Relaxed point defects in Lu6PtI10 (P-1)

Each is one defect in a periodic cell, named by the atoms that it adds and removes. Nearby atoms may have rearranged, and its site needn't be the most stable one. Unless it was free, the lattice is the bulk crystal's, which may come from another functional.

Lu in place of one Pt atom (I30Lu19Pt2, charge -2, atomic moments summing to 0.5 μB), loosely relaxed in r2SCAN+rVV10:
51
Lattice="-3.8746 -5.8619 -8.8163 -8.6508 -3.2616 8.7716 -9.9282 9.0868 0.0033" pbc="T T T"
I -10.244 -2.561 -6.384
I -6.902 -4.083 -5.573
Lu -14.692 3.04 -5.568
I -12.076 2.434 -4.461
I -8.608 0.538 -4.195
I -16.11 0.652 -4.242
I -4.919 -1.309 -3.303
I -12.26 -1.371 -3.176
I -8.804 -3.396 -2.308
Lu -13.857 1.063 -2.209
Lu -6.398 1.088 -2.165
I -11.17 6.069 -2.215
I -7.587 3.893 -1.863
I -14.992 3.96 -1.781
Lu -2.496 -0.238 -1.729
I -12.598 -5.223 -1.636
Lu -9.591 -0.658 -1.498
Lu -17.115 -0.629 -1.512
Lu -8.482 6.638 -0.918
Lu -13.936 -2.422 -0.828
Lu -6.42 -2.323 -0.787
I -18.786 1.882 -0.847
I -11.215 1.972 -0.835
I -3.91 2.253 -0.772
Pt -14.941 -0.051 -0.082
Pt -7.49 -0.01 -0.031
Lu -10.595 8.085 0.362
Lu -13.598 -7.084 0.661
I -3.751 -1.893 0.708
Lu -16.014 2.27 0.665
Lu -8.528 2.353 0.668
I -18.571 -2.186 0.785
I -11.223 -2.045 0.798
Lu -20.551 0.315 1.334
Lu -12.837 0.571 1.406
I -9.779 5.122 1.439
I -14.83 -4.006 1.543
Lu -5.367 0.627 1.46
I -7.412 -4.055 1.55
Lu -15.965 -1.185 2.076
Lu -8.5 -1.144 2.124
I -13.678 3.303 2.269
I -11.342 -6.052 2.478
I -17.638 1.196 3.028
I -10.173 1.269 3.074
I -13.679 -0.739 4.064
I -6.27 -0.679 4.093
I -9.829 -2.614 4.518
I -15.822 4.611 5.477
I -12.334 2.587 6.238
Lu -7.847 -2.418 6.969

Lu in place of one I atom (I29Lu19Pt3, charge +2), loosely relaxed in r2SCAN+rVV10:
51
Lattice="-3.8746 -5.8619 -8.8163 -8.6508 -3.2616 8.7716 -9.9282 9.0868 0.0033" pbc="T T T"
Lu -14.868 2.124 -6.645
I -10.117 -2.57 -6.356
I -6.597 -4.555 -5.665
I -12.647 2.728 -4.665
I -8.733 0.62 -4.152
I -16.205 0.694 -4.145
I -12.291 -1.158 -3.236
I -4.868 -1.259 -3.143
I -11.23 5.852 -2.48
I -8.867 -3.317 -2.433
Lu -13.942 1.194 -2.174
Lu -6.541 1.151 -2.177
I -12.397 -5.038 -1.61
I -15.115 4.036 -1.599
I -7.548 4.016 -1.616
Lu -17.018 -0.719 -1.511
Lu -2.168 -0.588 -1.468
Lu -9.803 -0.516 -1.385
I -18.709 1.976 -0.858
Lu -6.487 -2.286 -0.785
Lu -13.77 -2.241 -0.766
I -3.812 2.021 -0.821
I -11.267 2.147 -0.825
Lu -8.953 6.757 -0.768
Pt -12.546 -9.096 -0.045
Pt -14.939 -0.003 -0.016
Pt -7.562 0.037 -0.01
Lu -10.291 -3.669 0.204
Lu -13.616 -6.798 0.709
I -18.712 -2.062 0.781
I -3.805 -2.006 0.83
Lu -15.963 2.288 0.783
Lu -8.541 2.426 0.784
Lu -20.309 0.536 1.411
Lu -12.799 0.566 1.447
Lu -5.409 0.623 1.488
I -14.809 -4.008 1.553
I -7.543 -4.012 1.624
I -9.91 5.135 1.631
Lu -15.984 -1.19 2.129
Lu -8.644 -1.002 2.139
I -11.2 -5.662 2.342
I -13.718 3.277 2.43
I -17.669 1.21 3.111
I -10.209 1.343 3.145
I -6.262 -0.784 4.084
I -13.753 -0.69 4.127
I -9.959 -2.451 4.661
I -15.87 4.512 5.651
I -12.195 2.515 6.376
Lu -7.597 -2.2 6.584

Lu in place of one I atom (I29Lu19Pt3, charge +4), relaxed in r2SCAN+rVV10:
51
Lattice="-3.8746 -5.8619 -8.8163 -8.6508 -3.2616 8.7716 -9.9282 9.0868 0.0033" pbc="T T T"
Pt -13.802 3.224 -8.788
Lu -14.846 2.023 -6.657
I -10.135 -2.559 -6.34
I -6.325 -4.512 -5.432
I -12.536 2.526 -4.593
Lu -3.642 -3.776 -4.3
I -8.773 0.586 -4.116
I -16.197 0.724 -4.087
I -12.291 -1.397 -3.149
I -4.859 -1.365 -3.106
I -8.689 -3.373 -2.418
I -11.467 5.639 -2.282
Lu -13.913 0.907 -2.094
Lu -6.629 1.255 -2.096
I -12.524 -5.126 -1.656
I -7.668 4.035 -1.606
Lu -17.129 -0.704 -1.481
Lu -9.687 -0.685 -1.452
Lu -2.17 -0.553 -1.387
I -18.673 1.983 -0.876
Lu -13.993 -2.436 -0.759
I -11.293 1.937 -0.793
I -3.787 2.008 -0.766
Lu -8.861 6.757 -0.709
Lu -6.599 -2.319 -0.644
Pt -7.573 0.016 0.036
Pt -15.011 -0.093 0.058
Lu -13.557 -6.759 0.615
I -18.732 -2.131 0.839
Lu -8.596 2.355 0.842
I -11.277 -2.054 0.869
I -3.794 -1.956 0.895
Lu -16.061 2.185 0.949
Lu -20.219 0.508 1.306
Lu -5.476 0.65 1.498
I -14.921 -4.111 1.628
I -7.4 -4.066 1.634
Lu -12.866 0.568 1.556
I -9.966 5.087 1.635
Lu -16.022 -1.246 2.213
Lu -8.602 -1.121 2.206
I -11.073 -5.689 2.282
I -13.733 3.28 2.409
I -17.749 1.143 3.224
I -10.227 1.25 3.212
I -6.256 -0.704 4.138
I -13.763 -0.796 4.187
I -9.902 -2.67 4.689
I -15.933 4.522 5.648
I -12.392 2.504 6.374
Lu -7.6 -2.142 6.587

Lu in place of one I atom (I29Lu19Pt3, charge -2, atomic moments summing to 0.9 μB), loosely relaxed in r2SCAN+rVV10:
51
Lattice="-3.8746 -5.8619 -8.8163 -8.6508 -3.2616 8.7716 -9.9282 9.0868 0.0033" pbc="T T T"
Lu -14.842 2.108 -6.701
I -10.125 -2.563 -6.458
I -6.578 -4.597 -5.706
I -12.578 2.652 -4.736
I -8.625 0.619 -4.303
I -16.153 0.698 -4.177
I -12.243 -1.138 -3.349
I -4.84 -1.306 -3.121
I -8.834 -3.301 -2.505
I -11.163 5.873 -2.507
Lu -6.585 1.083 -2.199
Lu -13.858 1.2 -2.178
I -15.038 4.038 -1.634
I -7.538 4.038 -1.637
I -12.409 -5.04 -1.54
Lu -17.02 -0.607 -1.486
Lu -2.152 -0.583 -1.461
Lu -13.815 -2.235 -0.972
Lu -10.008 -0.868 -1.013
I -11.208 2.15 -0.957
I -18.65 2.004 -0.859
Lu -6.649 -2.361 -0.763
I -3.79 1.992 -0.824
Lu -8.876 6.774 -0.801
Pt -14.885 0.011 -0.068
Pt -7.576 -0.006 -0.03
Lu -13.563 -6.793 0.692
Lu -8.588 2.315 0.71
I -18.677 -2.023 0.761
I -3.77 -1.997 0.812
Lu -15.816 2.324 0.805
Lu -11.54 -2.899 1.204
Lu -12.534 0.33 1.348
Lu -20.268 0.57 1.362
Lu -5.471 0.58 1.433
I -14.783 -4.061 1.522
I -9.884 5.135 1.554
I -7.328 -4.069 1.671
Lu -8.85 -1.1 2.036
Lu -15.833 -1.178 2.101
I -11.215 -5.793 2.449
I -13.536 3.174 2.411
I -17.596 1.201 3.083
I -10.089 1.437 3.236
I -6.348 -0.688 4.091
I -13.714 -0.674 4.187
I -10 -2.46 4.679
I -15.859 4.597 5.618
I -12.377 2.54 6.376
Lu -7.588 -2.094 6.589
Pt -8.629 -3.241 8.739

Lu in place of one I atom (I29Lu19Pt3, charge -4), relaxed in r2SCAN+rVV10:
51
Lattice="-3.8746 -5.8619 -8.8163 -8.6508 -3.2616 8.7716 -9.9282 9.0868 0.0033" pbc="T T T"
Lu -14.858 2.132 -6.705
I -10.152 -2.553 -6.489
I -6.599 -4.589 -5.699
I -12.617 2.69 -4.72
I -8.594 0.613 -4.337
I -16.15 0.705 -4.178
I -12.273 -1.119 -3.402
I -4.86 -1.323 -3.116
I -8.854 -3.301 -2.605
I -11.168 5.877 -2.518
Lu -6.576 1.083 -2.213
Lu -13.841 1.194 -2.16
I -7.545 4.047 -1.629
I -15.078 4.054 -1.602
I -12.383 -5.014 -1.509
Lu -17.004 -0.613 -1.476
Lu -2.158 -0.58 -1.469
Lu -10.063 -0.906 -0.98
I -11.218 2.184 -0.977
Lu -13.716 -2.151 -0.854
I -18.66 1.992 -0.857
I -3.781 1.982 -0.836
Lu -8.876 6.764 -0.8
Lu -6.783 -2.377 -0.717
Pt -14.915 0.061 -0.054
Pt -7.573 0.034 -0.046
Lu -13.557 -6.822 0.701
Lu -8.651 2.302 0.705
I -18.68 -2.029 0.755
I -3.791 -1.972 0.8
Lu -15.815 2.339 0.857
Lu -11.363 -2.964 1.151
Lu -12.474 0.223 1.31
Lu -20.289 0.549 1.359
Lu -5.478 0.589 1.418
I -14.866 -4.133 1.459
I -9.911 5.147 1.545
I -7.315 -4.102 1.748
Lu -8.855 -1.093 2.004
Lu -15.74 -1.21 2.091
I -11.21 -5.821 2.448
I -13.505 3.176 2.413
I -17.613 1.165 3.092
I -10.045 1.456 3.284
I -6.355 -0.692 4.085
I -13.716 -0.601 4.242
I -9.998 -2.461 4.665
I -15.856 4.595 5.618
I -12.289 2.584 6.371
Lu -7.597 -2.079 6.596
Pt -8.63 -3.263 8.715

Lu in place of one I atom (I29Lu19Pt3, charge +3, atomic moments summing to 0.6 μB), loosely relaxed in r2SCAN+rVV10:
51
Lattice="-3.8746 -5.8619 -8.8163 -8.6508 -3.2616 8.7716 -9.9282 9.0868 0.0033" pbc="T T T"
Lu -14.868 2.127 -6.645
I -10.111 -2.566 -6.354
I -6.598 -4.55 -5.668
I -12.633 2.719 -4.669
I -8.746 0.614 -4.15
I -16.206 0.693 -4.134
I -12.317 -1.16 -3.241
I -4.885 -1.259 -3.139
I -11.234 5.851 -2.482
I -8.859 -3.311 -2.444
Lu -13.927 1.215 -2.205
Lu -6.557 1.154 -2.181
I -12.392 -5.03 -1.604
I -15.114 4.018 -1.588
I -7.551 4.017 -1.618
Lu -17.025 -0.759 -1.535
Lu -2.177 -0.595 -1.464
Lu -9.806 -0.513 -1.399
I -18.677 1.952 -0.856
Lu -6.482 -2.294 -0.779
Lu -13.8 -2.239 -0.781
I -3.83 2.013 -0.818
I -11.268 2.149 -0.824
Lu -8.965 6.756 -0.77
Pt -14.935 0 -0.017
Pt -7.574 0.037 -0.004
Lu -10.266 -3.707 0.182
Lu -13.622 -6.804 0.709
I -18.699 -2.061 0.776
I -3.815 -2.004 0.836
Lu -15.949 2.283 0.79
Lu -8.539 2.457 0.793
Lu -20.317 0.533 1.405
I -14.805 -3.991 1.541
Lu -12.801 0.64 1.472
Lu -5.413 0.623 1.502
I -7.538 -4.017 1.625
I -9.917 5.138 1.633
Lu -15.993 -1.212 2.156
Lu -8.602 -0.996 2.18
I -11.198 -5.65 2.337
I -13.731 3.305 2.441
I -17.654 1.202 3.096
I -10.194 1.349 3.151
I -6.24 -0.784 4.101
I -13.749 -0.687 4.115
I -9.964 -2.457 4.655
I -15.872 4.508 5.65
I -12.192 2.501 6.359
Lu -7.609 -2.207 6.582
Pt -8.678 -3.234 8.769

Lu in place of one I atom (I29Lu19Pt3, charge +1, atomic moments summing to 0.6 μB), loosely relaxed in r2SCAN+rVV10:
51
Lattice="-3.8746 -5.8619 -8.8163 -8.6508 -3.2616 8.7716 -9.9282 9.0868 0.0033" pbc="T T T"
Pt -3.891 -5.841 -8.812
Lu -14.864 2.108 -6.649
I -10.126 -2.574 -6.369
I -6.603 -4.571 -5.678
I -12.638 2.711 -4.674
I -8.73 0.632 -4.174
I -16.219 0.694 -4.153
I -12.317 -1.142 -3.28
I -4.856 -1.256 -3.14
I -11.216 5.851 -2.479
I -8.884 -3.329 -2.408
Lu -6.547 1.146 -2.172
Lu -13.952 1.196 -2.178
I -12.381 -5.026 -1.57
I -15.104 4.04 -1.611
I -7.544 4.029 -1.617
Lu -17.027 -0.701 -1.504
Lu -2.168 -0.593 -1.454
Lu -9.829 -0.514 -1.422
I -18.699 1.976 -0.856
I -11.27 2.168 -0.861
Lu -13.74 -2.254 -0.778
Lu -6.508 -2.291 -0.781
I -3.803 2.017 -0.809
Lu -8.937 6.75 -0.768
Pt -14.927 -0.009 -0.025
Pt -7.595 0.011 -0.018
Lu -10.268 -3.513 0.321
Lu -13.599 -6.793 0.716
I -18.709 -2.06 0.783
I -3.805 -2.009 0.829
Lu -15.938 2.291 0.784
Lu -8.553 2.387 0.766
Lu -20.308 0.54 1.407
Lu -12.757 0.539 1.417
Lu -5.455 0.6 1.463
I -14.803 -4.005 1.569
I -7.495 -4.034 1.613
I -9.91 5.119 1.614
Lu -15.964 -1.184 2.123
Lu -8.734 -1.071 2.138
I -11.181 -5.68 2.352
I -13.681 3.268 2.424
I -17.666 1.213 3.107
I -10.212 1.353 3.158
I -6.306 -0.755 4.092
I -13.74 -0.688 4.125
I -9.967 -2.458 4.705
I -15.876 4.529 5.646
I -12.214 2.527 6.388
Lu -7.603 -2.177 6.597

Lu in place of one I atom (I29Lu19Pt3, charge -1, atomic moments summing to 1.6 μB), loosely relaxed in r2SCAN+rVV10:
51
Lattice="-3.8746 -5.8619 -8.8163 -8.6508 -3.2616 8.7716 -9.9282 9.0868 0.0033" pbc="T T T"
Lu -14.866 2.107 -6.663
I -10.106 -2.534 -6.382
I -6.578 -4.571 -5.658
I -12.61 2.67 -4.693
I -8.68 0.635 -4.201
I -16.198 0.705 -4.146
I -12.308 -1.141 -3.294
I -4.854 -1.269 -3.108
I -11.189 5.864 -2.501
I -8.992 -3.394 -2.351
Lu -6.536 1.145 -2.193
Lu -13.907 1.214 -2.162
I -12.503 -5.118 -1.636
I -15.097 4.045 -1.622
I -7.527 4.055 -1.627
Lu -17.002 -0.653 -1.479
Lu -2.159 -0.582 -1.454
Lu -9.885 -0.604 -1.224
I -18.674 1.956 -0.859
I -11.256 2.231 -0.908
Lu -13.751 -2.271 -0.838
I -3.778 2.014 -0.78
Lu -8.919 6.76 -0.774
Lu -6.635 -2.288 -0.748
Pt -12.526 -9.117 -0.043
Pt -14.879 0.001 -0.026
Pt -7.552 0.076 -0.025
Lu -10.568 -3.418 0.358
Lu -13.579 -6.805 0.714
I -18.696 -2.026 0.793
I -3.796 -1.988 0.828
Lu -15.868 2.317 0.797
Lu -8.555 2.379 0.757
Lu -12.591 0.418 1.345
Lu -20.308 0.571 1.401
Lu -5.467 0.603 1.495
I -7.537 -4.073 1.582
I -14.745 -4.006 1.567
I -9.896 5.14 1.617
Lu -8.908 -1.105 2
Lu -15.901 -1.178 2.122
I -11.208 -5.737 2.407
I -13.6 3.215 2.417
I -17.623 1.209 3.097
I -10.175 1.408 3.207
I -13.676 -0.679 4.111
I -6.376 -0.739 4.084
I -9.972 -2.472 4.722
I -15.864 4.56 5.644
I -12.287 2.531 6.403
Lu -7.608 -2.154 6.594

Lu in place of one I atom (I29Lu19Pt3, charge -3, atomic moments summing to 0.4 μB), loosely relaxed in r2SCAN+rVV10:
51
Lattice="-3.8746 -5.8619 -8.8163 -8.6508 -3.2616 8.7716 -9.9282 9.0868 0.0033" pbc="T T T"
Lu -14.858 2.109 -6.704
I -10.139 -2.558 -6.468
I -6.581 -4.584 -5.712
I -12.606 2.666 -4.735
I -8.622 0.608 -4.314
I -16.162 0.711 -4.179
I -12.271 -1.11 -3.362
I -4.85 -1.313 -3.126
I -8.829 -3.305 -2.553
I -11.166 5.87 -2.504
Lu -6.582 1.086 -2.217
Lu -13.873 1.204 -2.157
I -15.058 4.04 -1.618
I -7.542 4.045 -1.639
I -12.396 -5.011 -1.527
Lu -17.041 -0.613 -1.493
Lu -2.157 -0.582 -1.467
Lu -10.047 -0.903 -0.983
I -11.217 2.166 -0.958
Lu -13.748 -2.185 -0.889
I -3.783 1.989 -0.851
I -18.656 2.004 -0.847
Lu -8.877 6.769 -0.801
Lu -6.696 -2.385 -0.745
Pt -14.931 0.03 -0.058
Pt -7.559 0 -0.042
Lu -13.568 -6.787 0.679
Lu -8.601 2.298 0.698
I -18.695 -2.025 0.757
I -3.773 -1.99 0.804
Lu -15.814 2.337 0.841
Lu -11.364 -2.934 1.16
Lu -12.513 0.256 1.315
Lu -20.278 0.572 1.367
Lu -5.456 0.592 1.418
I -14.87 -4.099 1.47
I -9.89 5.136 1.551
I -7.301 -4.086 1.719
Lu -8.819 -1.1 2.047
Lu -15.822 -1.195 2.106
I -13.513 3.169 2.415
I -11.243 -5.807 2.473
I -17.617 1.191 3.096
I -10.066 1.443 3.248
I -6.336 -0.674 4.099
I -13.712 -0.652 4.193
I -9.992 -2.474 4.68
I -15.872 4.595 5.607
I -12.31 2.579 6.363
Lu -7.587 -2.081 6.595
Pt -8.633 -3.245 8.735

Pt in place of one Lu atom (I30Lu17Pt4, charge +1), loosely relaxed in r2SCAN+rVV10:
51
Lattice="-3.8746 -5.8619 -8.8163 -8.6508 -3.2616 8.7716 -9.9282 9.0868 0.0033" pbc="T T T"
Lu -14.771 2.069 -6.638
I -10.137 -2.548 -6.379
I -6.549 -4.6 -5.691
I -12.458 2.457 -4.765
I -16.329 0.637 -4.393
I -8.713 0.682 -4.155
I -4.798 -1.176 -3.2
I -12.334 -1.237 -2.95
I -8.76 -3.288 -2.458
I -11.17 5.766 -2.517
Lu -6.455 1.154 -2.136
Lu -17.229 -0.512 -1.791
Pt -15.393 1.376 -1.818
I -14.904 4.222 -1.765
I -12.551 -5.143 -1.629
I -7.522 4.017 -1.641
Lu -2.13 -0.652 -1.497
Lu -9.644 -0.625 -1.472
I -18.799 2.034 -0.851
Lu -6.451 -2.315 -0.845
I -11.294 1.901 -0.759
I -3.705 2.035 -0.836
Lu -8.941 6.701 -0.788
Lu -13.772 -2.49 -0.73
Pt -7.487 0.004 -0.01
Pt -9.917 9.047 -0.024
Pt -14.767 -0.147 0.079
Lu -15.994 2.603 0.477
Lu -13.505 -6.848 0.744
I -18.5 -1.946 0.657
Lu -8.55 2.335 0.733
I -3.753 -1.976 0.778
I -11.195 -2.117 0.909
Lu -20.329 0.519 1.453
Lu -5.352 0.653 1.453
I -14.89 -4.071 1.622
I -7.441 -4.014 1.578
Lu -12.641 0.517 1.556
I -9.893 5.049 1.594
Lu -8.469 -1.136 2.149
Lu -15.868 -1.283 2.22
I -13.714 3.169 2.29
I -11.216 -5.866 2.403
I -17.436 1.225 2.883
I -10.118 1.243 3.208
I -6.244 -0.663 4.128
I -13.7 -0.606 4.168
I -9.873 -2.584 4.625
I -15.93 4.533 5.551
I -12.228 2.694 6.386
Lu -7.63 -2.153 6.6

Pt in place of one Lu atom (I30Lu17Pt4, charge -1, atomic moments summing to 1.2 μB), relaxed in r2SCAN+rVV10:
51
Lattice="-3.8746 -5.8619 -8.8163 -8.6508 -3.2616 8.7716 -9.9282 9.0868 0.0033" pbc="T T T"
Lu -14.809 2.076 -6.623
I -10.126 -2.575 -6.401
I -6.561 -4.57 -5.694
I -12.508 2.482 -4.74
I -16.347 0.647 -4.423
I -8.725 0.662 -4.143
I -4.79 -1.175 -3.201
I -12.237 -1.316 -3.056
I -8.73 -3.317 -2.459
I -11.149 5.79 -2.495
Lu -6.469 1.141 -2.148
Pt -15.327 1.404 -1.93
I -14.855 4.248 -1.708
I -12.546 -5.144 -1.633
Lu -17.056 -0.542 -1.631
I -7.522 4.013 -1.629
Lu -9.64 -0.648 -1.472
Lu -2.11 -0.633 -1.481
I -3.719 2.028 -0.851
Lu -13.845 -2.376 -0.816
Lu -6.442 -2.353 -0.828
I -11.247 1.918 -0.802
I -18.773 2.002 -0.802
Lu -8.914 6.738 -0.764
Pt -7.48 -0.019 -0.018
Pt -9.922 9.069 0.003
Pt -14.849 -0.131 0.107
Lu -15.888 2.432 0.504
Lu -13.524 -6.818 0.736
I -18.624 -2.018 0.722
Lu -8.557 2.302 0.722
I -3.744 -1.964 0.763
I -11.215 -2.082 0.883
Lu -5.359 0.627 1.443
Lu -20.334 0.538 1.479
Lu -12.74 0.574 1.488
I -14.903 -4.034 1.554
I -7.406 -4.039 1.58
I -9.866 5.054 1.592
Lu -8.469 -1.168 2.131
Lu -15.983 -1.213 2.177
I -13.67 3.253 2.338
I -11.248 -5.836 2.413
I -17.538 1.265 2.986
I -10.124 1.219 3.172
I -6.245 -0.673 4.13
I -13.739 -0.636 4.132
I -9.846 -2.595 4.633
I -15.868 4.555 5.627
I -12.258 2.631 6.299
Lu -7.6 -2.141 6.639

Pt in place of one Lu atom (I30Lu17Pt4, charge -3), loosely relaxed in r2SCAN+rVV10:
51
Lattice="-3.8746 -5.8619 -8.8163 -8.6508 -3.2616 8.7716 -9.9282 9.0868 0.0033" pbc="T T T"
Pt -13.798 3.21 -8.794
Lu -14.813 2.063 -6.604
I -10.115 -2.576 -6.429
I -6.563 -4.57 -5.693
I -12.537 2.48 -4.712
I -16.346 0.668 -4.454
I -8.706 0.625 -4.128
I -4.773 -1.16 -3.203
I -12.174 -1.39 -3.114
I -8.685 -3.349 -2.452
I -11.138 5.799 -2.455
Lu -6.46 1.144 -2.16
Pt -15.409 1.442 -1.94
I -14.814 4.278 -1.694
I -12.542 -5.159 -1.624
I -7.526 4.005 -1.621
Lu -9.633 -0.677 -1.469
Lu -16.975 -0.583 -1.509
Lu -2.1 -0.624 -1.467
Lu -6.407 -2.365 -0.824
Lu -13.875 -2.331 -0.837
I -11.198 1.906 -0.836
I -18.817 1.99 -0.757
I -3.717 2.022 -0.847
Lu -8.878 6.754 -0.736
Pt -7.466 -0.032 -0.027
Pt -14.857 -0.153 0.141
Lu -15.839 2.321 0.553
Lu -13.532 -6.809 0.738
Lu -8.569 2.273 0.717
I -18.715 -2.068 0.797
I -3.736 -1.948 0.764
I -11.15 -2.113 0.873
Lu -5.356 0.621 1.435
Lu -20.327 0.535 1.502
Lu -12.766 0.568 1.458
I -14.898 -4.051 1.554
I -7.361 -4.049 1.581
I -9.877 5.032 1.576
Lu -16.041 -1.156 2.147
Lu -8.473 -1.2 2.108
I -13.598 3.306 2.333
I -11.285 -5.847 2.454
I -17.63 1.269 3.092
I -10.089 1.196 3.166
I -6.248 -0.674 4.124
I -13.768 -0.646 4.154
I -9.819 -2.606 4.644
I -15.859 4.566 5.661
I -12.286 2.559 6.267
Lu -7.575 -2.128 6.674

Pt in place of one Lu atom (I30Lu17Pt4, charge -2, atomic moments summing to 0.6 μB), loosely relaxed in r2SCAN+rVV10:
51
Lattice="-3.8746 -5.8619 -8.8163 -8.6508 -3.2616 8.7716 -9.9282 9.0868 0.0033" pbc="T T T"
Pt -13.79 3.208 -8.804
Lu -14.797 2.069 -6.622
I -10.121 -2.582 -6.405
I -6.562 -4.579 -5.699
I -12.516 2.486 -4.722
I -16.329 0.662 -4.463
I -8.717 0.636 -4.13
I -4.777 -1.18 -3.186
I -12.23 -1.338 -3.043
I -11.146 5.784 -2.477
I -8.717 -3.341 -2.445
Lu -6.468 1.129 -2.148
Pt -15.443 1.394 -1.95
I -14.843 4.255 -1.676
I -12.544 -5.146 -1.62
Lu -17.021 -0.619 -1.569
I -7.526 4 -1.631
Lu -9.637 -0.666 -1.461
Lu -2.088 -0.631 -1.472
Lu -6.438 -2.354 -0.815
Lu -13.916 -2.349 -0.8
I -11.217 1.917 -0.811
I -18.776 1.977 -0.77
I -3.717 2.014 -0.847
Lu -8.896 6.748 -0.755
Pt -7.476 -0.03 -0.02
Pt -14.857 -0.123 0.134
Lu -15.802 2.378 0.545
Lu -13.519 -6.821 0.738
Lu -8.553 2.278 0.713
I -18.678 -2.054 0.773
I -3.737 -1.954 0.757
I -11.207 -2.074 0.888
Lu -5.367 0.617 1.438
Lu -20.33 0.537 1.486
Lu -12.759 0.618 1.496
I -14.903 -4.062 1.57
I -7.378 -4.047 1.589
I -9.861 5.038 1.582
Lu -15.989 -1.22 2.15
Lu -8.461 -1.19 2.116
I -11.262 -5.845 2.444
I -13.599 3.317 2.365
I -17.547 1.25 3.011
I -10.086 1.205 3.169
I -6.244 -0.675 4.134
I -13.752 -0.651 4.15
I -9.82 -2.599 4.641
I -15.861 4.555 5.645
I -12.267 2.562 6.263
Lu -7.576 -2.134 6.67

Pt in place of one I atom (I29Lu18Pt4, charge +1), relaxed in r2SCAN+rVV10:
51
Lattice="-3.8746 -5.8619 -8.8163 -8.6508 -3.2616 8.7716 -9.9282 9.0868 0.0033" pbc="T T T"
Pt -3.881 -5.857 -8.813
Lu -14.831 2.038 -6.59
I -10.061 -2.559 -6.404
I -6.55 -4.643 -5.705
I -12.591 2.514 -4.64
I -16.219 0.634 -4.133
I -8.722 0.692 -4.147
I -12.319 -1.291 -3.154
I -4.802 -1.295 -3.188
I -8.739 -3.304 -2.508
I -11.171 5.796 -2.514
Lu -13.948 1.116 -2.155
Lu -6.443 1.142 -2.166
I -12.575 -5.112 -1.638
I -15.005 3.99 -1.645
I -7.547 4.03 -1.6
Lu -2.141 -0.669 -1.524
Lu -17.153 -0.643 -1.476
Lu -9.626 -0.648 -1.51
I -3.658 1.939 -0.85
I -18.71 2.023 -0.862
Lu -13.987 -2.396 -0.796
Lu -6.472 -2.378 -0.812
I -11.224 1.983 -0.839
Lu -8.96 6.794 -0.767
Pt -14.985 -0.026 -0.021
Pt -7.477 -0.015 -0.034
Lu -15.971 2.353 0.75
I -11.233 -2.059 0.802
I -3.735 -2.037 0.804
I -18.831 -1.903 0.824
Lu -8.469 2.345 0.756
Lu -13.336 -6.71 0.901
Lu -5.325 0.617 1.44
Lu -12.831 0.59 1.458
I -14.854 -4.019 1.619
I -7.479 -4.034 1.573
Lu -20.373 0.919 1.605
I -9.884 5.092 1.589
Lu -16.017 -1.165 2.11
Lu -8.517 -1.168 2.097
Pt -11.427 -5.981 2.444
I -13.691 3.276 2.435
I -10.15 1.241 3.11
I -17.603 1.286 3.119
I -13.747 -0.694 4.1
I -6.251 -0.691 4.079
I -9.882 -2.598 4.612
I -15.943 4.603 5.674
I -12.401 2.533 6.367
Lu -7.613 -2.032 6.586

Pt in place of one I atom (I29Lu18Pt4, charge -1), relaxed in r2SCAN+rVV10:
51
Lattice="-3.8746 -5.8619 -8.8163 -8.6508 -3.2616 8.7716 -9.9282 9.0868 0.0033" pbc="T T T"
Lu -14.853 2.086 -6.673
I -10.113 -2.605 -6.392
I -6.6 -4.622 -5.692
I -12.594 2.59 -4.696
I -8.729 0.647 -4.161
I -16.188 0.652 -4.143
I -12.336 -1.262 -3.27
I -4.851 -1.31 -3.12
I -8.837 -3.316 -2.483
I -11.189 5.817 -2.476
Lu -13.901 1.13 -2.163
Lu -6.541 1.089 -2.165
I -12.482 -5.112 -1.607
I -15.046 3.984 -1.625
I -7.526 4.005 -1.593
Lu -16.995 -0.717 -1.464
Lu -2.148 -0.622 -1.446
Lu -9.866 -0.72 -1.307
I -18.644 1.921 -0.869
I -11.217 2.124 -0.911
Lu -6.591 -2.39 -0.79
I -3.793 1.957 -0.794
Lu -8.913 6.754 -0.774
Lu -13.694 -2.304 -0.683
Pt -14.9 -0.026 0
Pt -7.579 -0.037 -0.024
Pt -0.003 0.003 0.001
Lu -13.545 -6.78 0.725
Pt -11.257 -1.803 0.737
I -18.7 -2.051 0.806
I -3.792 -2.034 0.832
Lu -15.887 2.298 0.805
Lu -8.54 2.315 0.763
Lu -12.638 0.454 1.392
Lu -20.313 0.592 1.406
Lu -5.471 0.537 1.473
I -14.879 -4.056 1.598
I -7.441 -4.063 1.609
I -9.889 5.092 1.601
Lu -8.81 -1.205 2.018
Lu -15.926 -1.191 2.159
I -11.233 -5.794 2.363
I -13.614 3.228 2.438
I -17.627 1.211 3.112
I -10.119 1.319 3.199
I -6.359 -0.756 4.086
I -13.721 -0.701 4.159
I -9.962 -2.571 4.673
I -15.859 4.543 5.661
I -12.232 2.501 6.428
Lu -7.622 -2.13 6.611
